Relaxed point defects in RuSi (Pm-3m)

Each is one defect in a periodic cell, named by the atoms that it adds and removes. Nearby atoms may have rearranged, and its site needn't be the most stable one. Unless it was free, the lattice is the bulk crystal's, which may come from another functional.

Au in place of one Ru atom (AuRu31Si32), relaxed in PBEsol:
64
Lattice="5.8198 -5.8198 -5.8198 5.8198 5.8198 -5.8198 5.8198 5.8198 5.8198" pbc="T T T"
Ru 8.736 0 -8.736
Si 7.271 -1.449 -7.271
Si 7.271 1.449 -7.271
Si 10.188 1.451 -7.269
Ru 5.82 -2.927 -5.82
Ru 5.82 0 -5.82
Ru 8.73 0 -5.82
Ru 5.82 2.927 -5.82
Ru 8.723 2.916 -5.82
Ru 11.64 2.91 -5.82
Si 4.368 -1.449 -4.368
Si 7.271 -1.449 -4.368
Si 4.368 1.449 -4.368
Si 7.271 1.449 -4.368
Si 10.188 1.451 -4.371
Si 10.191 4.368 -4.368
Si 13.088 4.368 -4.368
Si 4.311 -4.311 -4.311
Si 4.311 4.311 -4.311
Si 7.329 4.311 -4.311
Ru 2.91 -2.91 -2.91
Ru 5.82 -2.916 -2.916
Ru 2.904 0 -2.904
Ru 5.82 0 -2.91
Ru 8.736 0 -2.904
Ru 2.91 2.91 -2.91
Ru 5.82 2.916 -2.916
Ru 8.73 2.91 -2.91
Ru 11.64 2.904 -2.904
Ru 5.82 5.82 -2.927
Ru 8.723 5.82 -2.916
Ru 11.64 5.82 -2.91
Si 1.509 -1.509 -1.509
Si 4.371 -1.451 -1.451
Si 7.269 -1.451 -1.451
Si 1.509 1.509 -1.509
Si 4.371 1.451 -1.451
Si 7.269 1.451 -1.451
Si 10.131 1.509 -1.509
Si 10.188 4.371 -1.451
Si 10.188 7.269 -1.451
Si 4.368 4.368 -1.449
Si 7.271 4.368 -1.449
Si 7.271 7.271 -1.449
Au 0 0 0
Ru 2.893 0 0
Ru 5.82 0 0
Ru 8.746 0 0
Ru 2.904 2.904 0
Ru 5.82 2.91 0
Ru 8.736 2.904 0
Ru 5.82 5.82 0
Ru 8.73 5.82 0
Ru 8.736 8.736 0
Si 4.368 4.368 1.449
Si 7.271 4.368 1.449
Si 7.271 7.271 1.449
Si 1.509 1.509 1.509
Si 4.371 1.451 1.451
Si 7.269 1.451 1.451
Ru 2.91 2.91 2.91
Ru 5.82 2.916 2.916
Ru 5.82 5.82 2.927
Si 4.311 4.311 4.311

Au in place of one Si atom (AuRu32Si31), relaxed in PBEsol:
64
Lattice="5.8198 -5.8198 -5.8198 5.8198 5.8198 -5.8198 5.8198 5.8198 5.8198" pbc="T T T"
Si 7.275 1.455 -7.275
Si 10.172 1.455 -7.262
Ru 5.824 0.013 -5.816
Ru 8.726 0.013 -5.816
Ru 5.824 2.897 -5.816
Ru 8.726 2.897 -5.816
Ru 11.643 2.906 -5.807
Si 4.379 -4.365 -4.365
Si 7.275 -1.469 -4.365
Si 4.365 1.455 -4.365
Si 7.275 1.455 -4.365
Si 10.185 1.455 -4.365
Si 7.275 4.379 -4.365
Si 10.197 4.352 -4.365
Si 13.095 4.365 -4.365
Ru 5.824 0.013 -2.914
Ru 8.726 0.013 -2.914
Ru 5.824 2.897 -2.914
Ru 8.726 2.897 -2.914
Ru 11.643 2.906 -2.923
Ru 11.653 5.824 -2.914
Ru 14.537 5.824 -2.914
Ru 5.759 -2.849 -2.849
Ru 5.759 5.759 -2.849
Ru 8.79 5.759 -2.849
Si 4.365 -1.455 -1.455
Si 4.378 1.455 -1.468
Si 7.275 1.455 -1.455
Si 10.172 1.455 -1.468
Si 4.365 4.365 -1.455
Si 10.185 4.365 -1.455
Si 13.095 4.378 -1.468
Si 7.275 7.275 -1.469
Si 7.275 -1.442 -1.442
Si 1.455 1.455 -1.441
Si 7.275 4.352 -1.442
Si 10.197 7.275 -1.442
Ru 2.971 -0.061 -0.061
Ru 2.971 2.971 -0.061
Ru 11.579 2.971 -0.061
Ru 5.833 0.004 0.004
Ru 8.717 0.004 0.004
Ru 5.833 2.906 0.004
Ru 8.717 2.906 0.004
Ru 5.824 5.824 0.013
Ru 8.726 5.824 0.013
Ru 8.726 8.726 0.013
Au 1.455 1.455 1.455
Si 4.351 1.455 1.455
Si 7.275 1.455 1.455
Si 4.378 4.378 1.455
Si 7.275 4.365 1.455
Si 10.172 4.378 1.455
Si 7.275 7.275 1.455
Si 10.172 10.172 1.455
Ru 5.833 2.906 2.906
Ru 8.717 2.906 2.906
Ru 5.824 5.824 2.897
Ru 8.726 5.824 2.897
Ru 8.726 8.726 2.897
Ru 2.971 2.971 2.971
Si 4.365 4.365 4.365
Si 7.275 4.352 4.352
Ru 5.759 5.759 5.759
